Relaxed crystal structures

Mn2Al4Si5O18 (Cccm), relaxed in r2SCAN+U:
{"group": "Cccm", "cell": {"a": 9.894, "b": 17.451, "c": 9.308}, "sites": [["Mn", "8h", 0, 0.1628, 0.25], ["Al", "8k", 0.25, 0.25, 0.25], ["Al", "8l", 0.1941, 0.9523, 0], ["Si", "4a", 0, 0, 0.25], ["Si", "8l", 0.0815, 0.6883, 0], ["Si", "8l", 0.2314, 0.365, 0], ["O", "8l", 0.0744, 0.3385, 0], ["O", "8l", 0.1863, 0.6192, 0], ["O", "8l", 0.2482, 0.455, 0], ["O", "16m", 0.0862, 0.0594, 0.3491], ["O", "16m", 0.106, 0.2574, 0.3585], ["O", "16m", 0.1973, 0.1737, 0.1417]]}
